Relaxed structures from a DFT study of the gas-phase abstraction In(CH3)3 + Cl → In(CH2)(CH3)2 + HCl

They can include metastable forms and fragments. Learned potentials proposed many of the starting structures.

The reactants' complex (3 C, 1 Cl, 9 H and 1 In atoms, doublet), relaxed in ωB97X-D3(BJ):
14
pbc="F F F"
In 0.218 -0.397 0.579
C -1.366 -1.725 0.059
H -2.306 -1.19 -0.138
H -1.079 -2.299 -0.834
H -1.534 -2.436 0.883
C 0.436 1.465 1.594
H 0.445 1.295 2.682
H -0.384 2.159 1.357
H 1.395 1.922 1.31
C 0.452 0.64 -1.884
H 0.657 -0.321 -2.362
H -0.551 1.07 -1.955
H 1.295 1.287 -1.627
Cl 2.321 -1.471 0.339
